Relaxed structures from a DFT study of the reaction O-SiH2(NHtBu)* → O-SiH2(NH2)* + Me2C=CH2 (alkene elimination; following O-H* + SiH2(NHtBu)2 → O-SiH2(NHtBu)* + tBuNH2; the grafted Si is bonded to one O of the surface) on α-cristobalite SiO2(101) with 4.9 single silanols per nm²

They can include metastable forms and reference structures, such as a clean host or a free molecule. Learned potentials proposed many of the starting structures, and made any amorphous part.

A slab (H19NO64Si33), relaxed in r2SCAN+rVV10 with the first 40 atoms held:
117
Lattice="12.8567 0 0 -2.0524 12.6918 0 0 0 25" pbc="T T F"
H 7.08 2.814 6
H 3.353 5.987 6
H -0.375 9.16 6
H 8.755 12.333 6
H 1.73 0.184 6.474
H 10.859 3.357 6.474
H 7.132 6.53 6.474
H 3.405 9.703 6.474
O 5.86 1.102 7.332
O 2.133 4.275 7.332
O 11.262 7.448 7.332
O 7.535 10.621 7.332
Si 6.589 2.542 7.355
Si 2.862 5.715 7.355
Si -0.866 8.888 7.355
Si 8.264 12.061 7.355
Si 2.254 0.295 7.843
O 9.267 0.518 7.774
Si 11.383 3.467 7.843
O 5.539 3.691 7.774
Si 7.656 6.64 7.843
O 1.812 6.864 7.774
Si 3.929 9.813 7.843
O 10.941 10.037 7.774
O 0 2.816 7.898
O 9.129 5.989 7.898
O 5.402 9.162 7.898
O 1.675 12.335 7.898
Si 5.232 0.017 8.345
O 2.383 1.84 8.29
Si 1.505 3.19 8.345
O 11.512 5.013 8.29
Si 10.634 6.363 8.345
O 7.785 8.186 8.29
Si 6.907 9.536 8.345
O 4.058 11.358 8.29
O 7.806 2.577 8.414
O 4.078 5.75 8.414
O 0.351 8.923 8.414
O 9.481 12.096 8.414
Si 9.108 1.722 8.849
Si 1.643 8.063 8.849
Si 10.781 11.239 8.849
O 10.408 2.677 8.862
Si 5.377 4.893 8.858
O 6.68 5.847 8.863
O 2.953 9.013 8.867
O -0.773 12.193 8.864
O 5.272 0.637 9.836
O 1.543 3.838 9.819
O 10.669 7.016 9.817
O 6.914 10.123 9.854
O 1.37 7.486 10.33
O 10.584 10.671 10.348
O 8.939 1.155 10.351
O 5.193 4.324 10.359
O 0.114 2.139 11.209
O 9.198 5.355 11.211
O 1.808 11.623 11.243
Si 4.62 0.361 11.282
Si 0.882 3.564 11.257
Si 10.004 6.759 11.256
Si 6.293 9.908 11.329
O 5.495 8.509 11.396
O 3.583 1.551 11.624
O -0.157 4.747 11.606
O 8.996 7.969 11.606
O 5.308 11.147 11.66
Si 1.923 7.628 11.843
Si 9.434 1.393 11.874
Si 5.665 4.518 11.9
O 3.384 6.963 11.911
Si -1.755 10.872 11.869
O 10.897 0.764 12.13
O 7.149 3.92 12.123
O -0.29 10.234 12.065
O 9.552 2.96 12.246
O 5.755 6.069 12.326
O 2.074 9.184 12.263
O -1.629 12.432 12.262
O 5.767 0.377 12.426
Si 12.45 1.12 12.363
O 2.046 3.572 12.38
Si 8.689 4.321 12.356
O 11.165 6.752 12.38
Si 4.854 7.416 12.421
O 7.477 9.939 12.44
Si 1.257 10.571 12.352
Si 3.357 2.699 12.747
Si -0.384 5.875 12.748
O 8.374 0.64 12.83
O 4.637 3.68 12.832
O 0.899 6.852 12.832
Si 8.816 9.084 12.765
O 10.063 10.104 12.837
Si 5.088 12.292 12.781
O -0.177 1.823 13.817
O 8.903 5.028 13.812
O 1.439 11.247 13.829
O 4.71 7.964 13.915
H 0.73 1.787 14.153
O 2.991 1.993 14.171
H 9.81 5.01 14.151
O -0.751 5.154 14.162
H 8.621 7.4 14.224
O 8.639 8.365 14.214
O 4.915 11.621 14.242
H 3.366 1.12 14.333
H -0.415 4.261 14.299
H 2.263 11.041 14.282
H 5.303 8.583 14.404
H 7.143 9.266 15.271
H 7.06 12.084 15.495
N 6.223 9.572 15.577
Si 5.839 11.252 15.552
H 5.964 9.065 16.412
H 5.011 11.528 16.745

A slab (H19NO64Si33), relaxed in r2SCAN+rVV10 with the first 40 atoms held:
117
Lattice="12.8567 0 0 -2.0524 12.6918 0 0 0 25" pbc="T T F"
H 7.08 2.814 6
H 3.353 5.987 6
H -0.375 9.16 6
H 8.755 12.333 6
H 1.73 0.184 6.474
H 10.859 3.357 6.474
H 7.132 6.53 6.474
H 3.405 9.703 6.474
O 5.86 1.102 7.332
O 2.133 4.275 7.332
O 11.262 7.448 7.332
O 7.535 10.621 7.332
Si 6.589 2.542 7.355
Si 2.862 5.715 7.355
Si -0.866 8.888 7.355
Si 8.264 12.061 7.355
Si 2.254 0.295 7.843
O 9.267 0.518 7.774
Si 11.383 3.467 7.843
O 5.539 3.691 7.774
Si 7.656 6.64 7.843
O 1.812 6.864 7.774
Si 3.929 9.813 7.843
O 10.941 10.037 7.774
O 0 2.816 7.898
O 9.129 5.989 7.898
O 5.402 9.162 7.898
O 1.675 12.335 7.898
Si 5.232 0.017 8.345
O 2.383 1.84 8.29
Si 1.505 3.19 8.345
O 11.512 5.013 8.29
Si 10.634 6.363 8.345
O 7.785 8.186 8.29
Si 6.907 9.536 8.345
O 4.058 11.358 8.29
O 7.806 2.577 8.414
O 4.078 5.75 8.414
O 0.351 8.923 8.414
O 9.481 12.096 8.414
Si 9.108 1.722 8.848
O 10.408 2.678 8.862
Si 5.377 4.891 8.853
O 6.679 5.848 8.864
Si 1.649 8.066 8.853
O 2.954 9.017 8.865
Si 10.777 11.237 8.852
O -0.774 12.19 8.864
O 5.266 0.635 9.833
O 1.537 3.832 9.823
O 10.667 7.011 9.82
O 6.902 10.165 9.833
O 8.937 1.151 10.347
O 5.189 4.308 10.35
O 10.551 10.67 10.347
O 1.442 7.503 10.355
O 0.111 2.141 11.23
O 9.177 5.36 11.209
Si 4.601 0.385 11.279
Si 0.877 3.568 11.265
Si 9.985 6.763 11.253
O 5.467 8.531 11.305
Si 6.261 9.945 11.296
O 1.753 11.668 11.26
O 3.583 1.602 11.592
O -0.156 4.763 11.603
O 8.978 7.976 11.59
O 5.266 11.163 11.655
Si 9.423 1.391 11.873
Si 5.663 4.514 11.886
Si 1.914 7.69 11.892
Si 11.063 10.852 11.873
O -0.325 10.219 12.039
O 10.885 0.766 12.135
O 7.142 3.916 12.131
O 3.385 7.067 12.112
O 9.548 2.961 12.23
O 5.769 6.082 12.255
O 2.036 9.243 12.32
O -1.661 12.413 12.272
O 5.754 0.418 12.414
Si 12.439 1.113 12.374
O 2.036 3.59 12.393
Si 8.684 4.318 12.354
O 11.139 6.751 12.387
Si 4.924 7.45 12.387
O 7.441 9.958 12.401
Si 1.2 10.631 12.386
Si 3.354 2.716 12.745
Si -0.397 5.887 12.744
O 8.356 0.647 12.825
O 4.621 3.719 12.837
O 0.87 6.889 12.837
Si 8.752 9.082 12.754
O 10.029 10.071 12.844
Si 5.061 12.312 12.783
O -0.184 1.81 13.831
O 8.909 5.012 13.814
O 1.364 11.329 13.835
O 5.061 8.067 13.89
H 0.722 1.766 14.167
O 3.012 1.972 14.154
H 9.813 4.966 14.157
O -0.745 5.162 14.162
H 5.959 8.188 14.228
O 8.414 8.34 14.162
O 4.914 11.658 14.235
H 3.341 1.071 14.261
H -0.402 4.271 14.295
H 8.719 7.432 14.269
H 1.983 10.865 14.465
H 3.293 9.106 14.973
N 3.154 9.982 15.467
Si 4.61 10.912 15.638
H 5.796 10.092 15.972
H 2.654 9.796 16.328
H 4.341 11.905 16.701

A slab (H19NO64Si33), relaxed in r2SCAN+rVV10 with the first 40 atoms held:
117
Lattice="12.8567 0 0 -2.0524 12.6918 0 0 0 25" pbc="T T F"
H 7.08 2.814 6
H 3.353 5.987 6
H -0.375 9.16 6
H 8.755 12.333 6
H 1.73 0.184 6.474
H 10.859 3.357 6.474
H 7.132 6.53 6.474
H 3.405 9.703 6.474
O 5.86 1.102 7.332
O 2.133 4.275 7.332
O 11.262 7.448 7.332
O 7.535 10.621 7.332
Si 6.589 2.542 7.355
Si 2.862 5.715 7.355
Si -0.866 8.888 7.355
Si 8.264 12.061 7.355
Si 2.254 0.294 7.843
O 9.266 0.518 7.774
Si 11.383 3.467 7.843
O 5.539 3.691 7.774
Si 7.656 6.64 7.843
O 1.812 6.864 7.774
Si 3.929 9.813 7.843
O 10.942 10.037 7.774
O 0 2.816 7.898
O 9.129 5.989 7.898
O 5.402 9.162 7.898
O 1.675 12.335 7.898
Si 5.232 0.017 8.345
O 2.383 1.84 8.29
Si 1.505 3.19 8.345
O 11.512 5.013 8.29
Si 10.634 6.363 8.345
O 7.785 8.186 8.29
Si 6.907 9.536 8.345
O 4.058 11.358 8.29
O 7.806 2.577 8.414
O 4.078 5.75 8.414
O 0.351 8.923 8.414
O 9.48 12.096 8.414
Si 9.108 1.721 8.848
O 10.408 2.678 8.862
Si 5.377 4.891 8.854
O 6.679 5.848 8.864
Si 1.649 8.066 8.853
O 2.955 9.017 8.865
Si 10.777 11.238 8.852
O -0.774 12.19 8.864
O 5.268 0.636 9.833
O 1.537 3.832 9.823
O 10.666 7.011 9.82
O 6.903 10.166 9.833
O 8.936 1.148 10.346
O 10.552 10.669 10.346
O 5.189 4.311 10.351
O 1.442 7.505 10.355
O 0.109 2.145 11.233
O 9.178 5.363 11.215
Si 4.604 0.387 11.278
Si 0.878 3.57 11.266
Si 9.986 6.765 11.256
O 5.472 8.531 11.308
Si 6.264 9.946 11.296
O 1.756 11.669 11.259
O 3.585 1.603 11.59
O -0.151 4.766 11.606
O 8.98 7.978 11.595
O 5.266 11.164 11.653
Si 9.424 1.388 11.871
Si 5.665 4.514 11.887
Si 1.917 7.692 11.89
Si 11.066 10.854 11.871
O -0.321 10.22 12.037
O 10.887 0.763 12.132
O 7.143 3.915 12.131
O 3.388 7.068 12.108
O 9.55 2.959 12.226
O 5.771 6.082 12.259
O 2.041 9.245 12.318
O -1.656 12.415 12.267
O 5.756 0.419 12.413
Si 12.439 1.112 12.374
O 2.038 3.589 12.394
Si 8.686 4.315 12.356
O 11.143 6.754 12.387
Si 4.927 7.45 12.389
O 7.445 9.965 12.399
Si 1.203 10.632 12.384
Si 3.356 2.715 12.745
Si -0.394 5.892 12.746
O 8.358 0.646 12.824
O 4.622 3.719 12.837
O 0.874 6.893 12.838
Si 8.755 9.089 12.755
O 10.033 10.075 12.845
Si 5.062 12.311 12.781
O -0.186 1.802 13.834
O 8.912 5 13.819
O 1.366 11.331 13.834
O 5.059 8.068 13.892
H 0.72 1.755 14.171
O 3.018 1.97 14.154
H 9.816 4.953 14.16
O -0.742 5.171 14.165
H 5.956 8.187 14.232
O 8.41 8.355 14.167
O 4.915 11.655 14.232
H 3.343 1.066 14.256
H -0.383 4.289 14.311
H 8.739 7.458 14.292
H 1.985 10.869 14.465
H 3.285 9.103 14.997
N 3.154 9.988 15.479
Si 4.614 10.913 15.638
H 5.798 10.09 15.971
H 2.65 9.819 16.341
H 4.352 11.911 16.699

A slab (H19NO64Si33), relaxed in r2SCAN+rVV10 with the first 40 atoms held:
117
Lattice="12.8567 0 0 -2.0524 12.6918 0 0 0 25" pbc="T T F"
H 7.08 2.814 6
H 3.353 5.987 6
H -0.375 9.16 6
H 8.755 12.333 6
H 1.73 0.184 6.474
H 10.859 3.357 6.474
H 7.132 6.53 6.474
H 3.405 9.703 6.474
O 5.86 1.102 7.332
O 2.133 4.275 7.332
O 11.262 7.448 7.332
O 7.535 10.621 7.332
Si 6.589 2.542 7.355
Si 2.862 5.715 7.355
Si -0.866 8.888 7.355
Si 8.264 12.061 7.355
Si 2.254 0.294 7.843
O 9.266 0.518 7.774
Si 11.383 3.467 7.843
O 5.539 3.691 7.774
Si 7.656 6.64 7.843
O 1.812 6.864 7.774
Si 3.929 9.813 7.843
O 10.942 10.037 7.774
O 0 2.816 7.898
O 9.129 5.989 7.898
O 5.402 9.162 7.898
O 1.675 12.335 7.898
Si 5.232 0.017 8.345
O 2.383 1.84 8.29
Si 1.505 3.19 8.345
O 11.512 5.013 8.29
Si 10.634 6.363 8.345
O 7.785 8.186 8.29
Si 6.907 9.536 8.345
O 4.058 11.358 8.29
O 7.806 2.577 8.414
O 4.078 5.75 8.414
O 0.351 8.923 8.414
O 9.48 12.096 8.414
Si 9.108 1.721 8.848
O 10.408 2.678 8.863
Si 5.377 4.891 8.854
O 6.679 5.848 8.864
Si 1.649 8.066 8.853
O 2.955 9.017 8.865
Si 10.777 11.238 8.852
O -0.774 12.19 8.865
O 5.268 0.635 9.833
O 1.538 3.832 9.823
O 10.666 7.011 9.82
O 6.904 10.163 9.834
O 8.936 1.151 10.348
O 10.549 10.671 10.347
O 5.189 4.312 10.352
O 1.44 7.505 10.356
O 0.108 2.143 11.229
O 9.175 5.362 11.21
Si 4.601 0.384 11.277
Si 0.877 3.568 11.264
Si 9.984 6.764 11.254
O 5.468 8.53 11.31
Si 6.262 9.944 11.297
O 1.753 11.666 11.254
O 3.583 1.6 11.589
O -0.155 4.764 11.602
O 8.978 7.977 11.591
O 5.267 11.165 11.65
Si 9.421 1.392 11.873
Si 5.661 4.514 11.889
Si 1.911 7.692 11.893
Si 11.061 10.855 11.873
O -0.326 10.221 12.037
O 10.883 0.768 12.137
O 7.14 3.918 12.134
O 3.383 7.068 12.111
O 9.546 2.962 12.231
O 5.765 6.082 12.264
O 2.034 9.244 12.322
O -1.662 12.416 12.272
O 5.752 0.413 12.415
Si 12.437 1.115 12.374
O 2.036 3.587 12.394
Si 8.683 4.319 12.355
O 11.138 6.75 12.387
Si 4.921 7.451 12.392
O 7.442 9.959 12.402
Si 1.198 10.633 12.382
Si 3.353 2.712 12.744
Si -0.398 5.887 12.744
O 8.354 0.648 12.824
O 4.619 3.716 12.838
O 0.868 6.89 12.839
Si 8.753 9.084 12.755
O 10.029 10.074 12.845
Si 5.06 12.309 12.78
O -0.186 1.812 13.831
O 8.911 5.013 13.815
O 1.362 11.337 13.829
O 5.051 8.07 13.895
H 3.327 1.053 14.244
H 0.721 1.769 14.167
O 3.013 1.962 14.15
H 9.816 4.971 14.154
O -0.744 5.157 14.16
H 5.947 8.195 14.234
O 8.417 8.342 14.164
O 4.919 11.647 14.229
H -0.412 4.261 14.283
H 8.72 7.433 14.269
H 1.978 10.874 14.462
H 3.288 9.114 14.994
N 3.143 9.998 15.474
Si 4.595 10.934 15.644
H 5.777 10.122 16.012
H 2.635 9.824 16.333
H 4.309 11.95 16.681
